Relaxed structures: monolayer WSSe (Se side down) on CoSi2(110)

The learned potential PET-MAD placed the sheet on the contact. DFT then relaxed the sheet and the contact's outer planes.

The sheet on a slab of the contact (Co40S18Se18Si80W18), relaxed in r2SCAN+rVV10:
174
Lattice="-6.466 0 0 -1.6165 -25.1987 0 0 0 27.965" pbc="T T F"
Si -5.961 -23.624 7.049
Co -1.667 -22.836 6.996
Si -3.839 -22.049 7.049
Si -1.718 -20.474 7.049
Co -3.89 -19.686 6.996
Si -6.062 -18.899 7.049
Si -3.94 -17.324 7.049
Co -6.112 -16.537 6.996
Si -1.819 -15.749 7.049
Si -6.163 -14.174 7.049
Co -1.869 -13.387 6.996
Si -4.041 -12.599 7.049
Si -1.92 -11.024 7.049
Co -4.092 -10.237 6.996
Si -6.264 -9.45 7.049
Si -4.142 -7.875 7.049
Co -6.314 -7.087 6.996
Si -2.021 -6.3 7.049
Si -6.365 -4.725 7.049
Co -2.071 -3.937 6.996
Si -4.243 -3.15 7.049
Si -2.122 -1.575 7.049
Co -4.294 -0.787 6.996
Si 0 0 7.049
Si -2.728 -23.624 8.849
Si -7.072 -22.049 8.849
Si -4.95 -20.474 8.849
Si -2.829 -18.899 8.849
Si -7.173 -17.324 8.849
Si -5.052 -15.749 8.849
Si -2.93 -14.174 8.849
Si -0.808 -12.599 8.849
Si -5.153 -11.024 8.849
Si -3.031 -9.45 8.849
Si -0.909 -7.875 8.849
Si -5.254 -6.3 8.849
Si -3.132 -4.725 8.849
Si -1.01 -3.15 8.849
Si -5.355 -1.575 8.849
Si -3.233 0 8.849
Co -4.9 -22.836 8.895
Co -7.123 -19.686 8.895
Co -2.879 -16.537 8.895
Co -5.102 -13.387 8.895
Co -0.859 -10.237 8.895
Co -3.081 -7.087 8.895
Co -5.304 -3.937 8.895
Co -1.061 -0.787 8.895
Si -5.961 -23.624 10.74
Co -1.667 -22.836 10.744
Si -3.839 -22.049 10.74
Si -1.718 -20.474 10.74
Co -3.89 -19.686 10.744
Si -6.062 -18.899 10.74
Si -3.94 -17.324 10.74
Co -6.112 -16.537 10.744
Si -1.819 -15.749 10.74
Si -6.163 -14.174 10.74
Co -1.869 -13.387 10.744
Si -4.041 -12.599 10.74
Si -1.92 -11.024 10.74
Co -4.092 -10.237 10.744
Si -6.264 -9.45 10.74
Si -4.142 -7.875 10.74
Co -6.314 -7.087 10.744
Si -2.021 -6.3 10.74
Si -6.365 -4.725 10.74
Co -2.071 -3.937 10.744
Si -4.243 -3.15 10.74
Si -2.122 -1.575 10.74
Co -4.294 -0.787 10.744
Si 0 0 10.74
Si -2.728 -23.624 12.614
Co -4.9 -22.836 12.627
Si -7.072 -22.049 12.614
Si -4.95 -20.474 12.614
Co -7.123 -19.686 12.627
Si -2.829 -18.899 12.614
Si -7.173 -17.324 12.614
Co -2.879 -16.537 12.627
Si -5.052 -15.749 12.614
Si -2.93 -14.174 12.614
Co -5.102 -13.387 12.627
Si -0.808 -12.599 12.614
Si -5.153 -11.024 12.614
Co -0.859 -10.237 12.627
Si -3.031 -9.45 12.614
Si -0.909 -7.875 12.614
Co -3.081 -7.087 12.627
Si -5.254 -6.3 12.614
Si -3.132 -4.725 12.614
Co -5.304 -3.937 12.627
Si -1.01 -3.15 12.614
Si -5.355 -1.575 12.614
Co -1.061 -0.787 12.627
Si -3.233 0 12.614
Si -2.017 -6.221 14.327
Si -6.418 -4.782 14.341
Si -4.189 -3.088 14.342
Si -2.119 -1.653 14.331
Si -7.974 -25.14 14.366
Si -5.943 -23.693 14.378
Si -3.767 -21.986 14.39
Si -1.75 -20.549 14.396
Co -3.886 -19.699 14.449
Si -6.016 -18.834 14.391
Si -3.991 -17.393 14.394
Si -1.773 -15.682 14.39
Si -6.209 -14.234 14.397
Si -4.017 -12.537 14.402
Si -1.995 -11.092 14.387
Si -6.277 -9.381 14.374
Si -4.246 -7.932 14.362
Co -1.621 -22.873 14.463
Co -6.116 -16.535 14.464
Co -1.875 -13.377 14.456
Co -4.132 -10.208 14.471
Co -6.388 -7.055 14.604
Co -2.068 -3.934 14.599
Co -4.212 -0.816 14.598
Se -5.262 -3.877 16.992
Se -2.023 -3.875 16.977
Se -6.767 -6.82 17.073
Se -3.575 -6.791 17.105
Se -3.744 -0.931 17.073
Se -0.479 -0.946 17.112
Se -6.95 -23.276 17.404
Se -3.701 -23.289 17.4
Se -5.168 -9.646 17.385
Se -1.959 -9.615 17.366
Se -6.827 -12.376 17.63
Se -5.288 -20.53 17.675
Se -2.054 -20.524 17.694
Se -3.596 -12.385 17.66
Se -6.879 -17.811 17.824
Se -3.639 -17.812 17.829
Se -5.23 -15.102 17.801
Se -2.006 -15.101 17.814
W -5.201 -5.735 18.737
W -1.962 -5.741 18.72
W -3.659 -2.914 18.688
W -0.421 -2.922 18.695
W -5.327 -0.117 18.883
W -2.095 -0.122 18.872
W -6.799 -8.538 18.964
W -3.569 -8.527 18.975
W -5.312 -22.534 19.193
W -2.082 -22.532 19.201
W -5.207 -11.325 19.27
W -1.971 -11.314 19.254
W -6.896 -19.737 19.45
W -3.669 -19.736 19.448
W -5.256 -16.926 19.54
W -2.021 -16.929 19.548
W -6.845 -14.116 19.465
W -3.614 -14.122 19.481
S -2.028 -3.855 20.202
S -5.255 -3.846 20.221
S -6.813 -6.561 20.315
S -3.574 -6.548 20.326
S -3.7 -1.151 20.323
S -0.47 -1.153 20.334
S -6.932 -23.617 20.616
S -3.701 -23.626 20.612
S -5.189 -9.313 20.593
S -1.954 -9.309 20.588
S -5.288 -20.801 20.895
S -2.058 -20.794 20.899
S -6.833 -12.14 20.861
S -3.589 -12.138 20.866
S -3.647 -17.91 21.05
S -5.24 -15.015 21.032
S -1.997 -15.013 21.035
S -6.875 -17.911 21.05

The sheet on a slab of the contact (Co48S18Se18Si96W18), relaxed in r2SCAN+rVV10:
198
Lattice="-6.466 0 0 -1.6165 -25.1987 0 0 0 29.8529" pbc="T T F"
Co -4.9 -22.836 6.99
Co -7.123 -19.686 6.99
Co -2.879 -16.537 6.99
Co -5.102 -13.387 6.99
Co -0.859 -10.237 6.99
Co -3.081 -7.087 6.99
Co -5.304 -3.937 6.99
Co -1.061 -0.787 6.99
Si -2.728 -23.624 7.062
Si -7.072 -22.049 7.062
Si -4.95 -20.474 7.062
Si -2.829 -18.899 7.062
Si -7.173 -17.324 7.062
Si -5.052 -15.749 7.062
Si -2.93 -14.174 7.062
Si -0.808 -12.599 7.062
Si -5.153 -11.024 7.062
Si -3.031 -9.45 7.062
Si -0.909 -7.875 7.062
Si -5.254 -6.3 7.062
Si -3.132 -4.725 7.062
Si -1.01 -3.15 7.062
Si -5.355 -1.575 7.062
Si -3.233 0 7.062
Si -5.961 -23.624 8.847
Si -3.839 -22.049 8.847
Si -1.718 -20.474 8.847
Si -6.062 -18.899 8.847
Si -3.94 -17.324 8.847
Si -1.819 -15.749 8.847
Si -6.163 -14.174 8.847
Si -4.041 -12.599 8.847
Si -1.92 -11.024 8.847
Si -6.264 -9.45 8.847
Si -4.142 -7.875 8.847
Si -2.021 -6.3 8.847
Si -6.365 -4.725 8.847
Si -4.243 -3.15 8.847
Si -2.122 -1.575 8.847
Si 0 0 8.847
Co -1.667 -22.836 8.899
Co -3.89 -19.686 8.899
Co -6.112 -16.537 8.899
Co -1.869 -13.387 8.899
Co -4.092 -10.237 8.899
Co -6.314 -7.087 8.899
Co -2.071 -3.937 8.899
Co -4.294 -0.787 8.899
Co -4.9 -22.836 10.732
Co -7.123 -19.686 10.732
Co -2.879 -16.537 10.732
Co -5.102 -13.387 10.732
Co -0.859 -10.237 10.732
Co -3.081 -7.087 10.732
Co -5.304 -3.937 10.732
Co -1.061 -0.787 10.732
Si -2.728 -23.624 10.764
Si -7.072 -22.049 10.764
Si -4.95 -20.474 10.764
Si -2.829 -18.899 10.764
Si -7.173 -17.324 10.764
Si -5.052 -15.749 10.764
Si -2.93 -14.174 10.764
Si -0.808 -12.599 10.764
Si -5.153 -11.024 10.764
Si -3.031 -9.45 10.764
Si -0.909 -7.875 10.764
Si -5.254 -6.3 10.764
Si -3.132 -4.725 10.764
Si -1.01 -3.15 10.764
Si -5.355 -1.575 10.764
Si -3.233 0 10.764
Si -5.961 -23.624 12.601
Co -1.667 -22.836 12.642
Si -3.839 -22.049 12.601
Si -1.718 -20.474 12.601
Co -3.89 -19.686 12.642
Si -6.062 -18.899 12.601
Si -3.94 -17.324 12.601
Co -6.112 -16.537 12.642
Si -1.819 -15.749 12.601
Si -6.163 -14.174 12.601
Co -1.869 -13.387 12.642
Si -4.041 -12.599 12.601
Si -1.92 -11.024 12.601
Co -4.092 -10.237 12.642
Si -6.264 -9.45 12.601
Si -4.142 -7.875 12.601
Co -6.314 -7.087 12.642
Si -2.021 -6.3 12.601
Si -6.365 -4.725 12.601
Co -2.071 -3.937 12.642
Si -4.243 -3.15 12.601
Si -2.122 -1.575 12.601
Co -4.294 -0.787 12.642
Si 0 0 12.601
Si -2.728 -23.624 14.506
Co -4.9 -22.836 14.493
Si -7.072 -22.049 14.506
Si -4.95 -20.474 14.506
Co -7.123 -19.686 14.493
Si -2.829 -18.899 14.506
Si -7.173 -17.324 14.506
Co -2.879 -16.537 14.493
Si -5.052 -15.749 14.506
Si -2.93 -14.174 14.506
Co -5.102 -13.387 14.493
Si -0.808 -12.599 14.506
Si -5.153 -11.024 14.506
Co -0.859 -10.237 14.493
Si -3.031 -9.45 14.506
Si -0.909 -7.875 14.506
Co -3.081 -7.087 14.493
Si -5.254 -6.3 14.506
Si -3.132 -4.725 14.506
Co -5.304 -3.937 14.493
Si -1.01 -3.15 14.506
Si -5.355 -1.575 14.506
Co -1.061 -0.787 14.493
Si -3.233 0 14.506
Si -7.981 -25.143 16.244
Si -4.239 -7.929 16.244
Si -2.023 -6.232 16.21
Si -6.416 -4.779 16.219
Si -4.193 -3.091 16.222
Si -2.115 -1.643 16.211
Si -5.934 -23.677 16.257
Si -3.781 -21.993 16.27
Si -1.741 -20.533 16.269
Si -6.03 -18.843 16.269
Si -3.978 -17.379 16.271
Si -1.787 -15.695 16.268
Si -6.196 -14.224 16.274
Si -4.025 -12.551 16.276
Si -1.981 -11.084 16.268
Si -6.285 -9.396 16.256
Co -1.624 -22.871 16.364
Co -3.889 -19.697 16.351
Co -6.116 -16.535 16.366
Co -1.872 -13.379 16.358
Co -4.129 -10.208 16.368
Co -6.387 -7.053 16.503
Co -2.069 -3.934 16.497
Co -4.215 -0.817 16.499
Se -5.268 -3.878 18.899
Se -2.028 -3.876 18.875
Se -6.772 -6.818 18.971
Se -3.581 -6.789 19.01
Se -0.483 -0.95 19.019
Se -3.75 -0.932 18.973
Se -6.959 -23.279 19.304
Se -3.704 -23.294 19.303
Se -5.168 -9.644 19.28
Se -1.962 -9.613 19.267
Se -6.83 -12.375 19.526
Se -5.291 -20.533 19.572
Se -2.062 -20.528 19.591
Se -3.596 -12.382 19.552
Se -6.881 -17.813 19.716
Se -3.644 -17.815 19.723
Se -5.233 -15.103 19.694
Se -2.007 -15.099 19.705
W -5.205 -5.734 20.641
W -1.968 -5.742 20.619
W -3.667 -2.917 20.588
W -0.426 -2.923 20.599
W -5.335 -0.119 20.785
W -2.1 -0.125 20.775
W -6.802 -8.538 20.861
W -3.572 -8.526 20.876
W -5.318 -22.536 21.091
W -2.089 -22.533 21.103
W -5.208 -11.325 21.163
W -1.972 -11.314 21.152
W -6.902 -19.738 21.343
W -3.674 -19.737 21.346
W -5.26 -16.927 21.434
W -2.025 -16.929 21.439
W -6.847 -14.116 21.359
W -3.616 -14.122 21.372
S -2.035 -3.857 22.102
S -5.26 -3.848 22.126
S -6.819 -6.564 22.214
S -3.578 -6.548 22.229
S -3.707 -1.153 22.224
S -0.476 -1.155 22.24
S -6.938 -23.617 22.516
S -3.708 -23.627 22.513
S -5.193 -9.316 22.49
S -1.955 -9.31 22.487
S -5.295 -20.801 22.791
S -2.062 -20.792 22.797
S -6.834 -12.142 22.757
S -3.591 -12.14 22.761
S -6.879 -17.911 22.943
S -3.65 -17.909 22.944
S -5.242 -15.015 22.925
S -2 -15.014 22.927
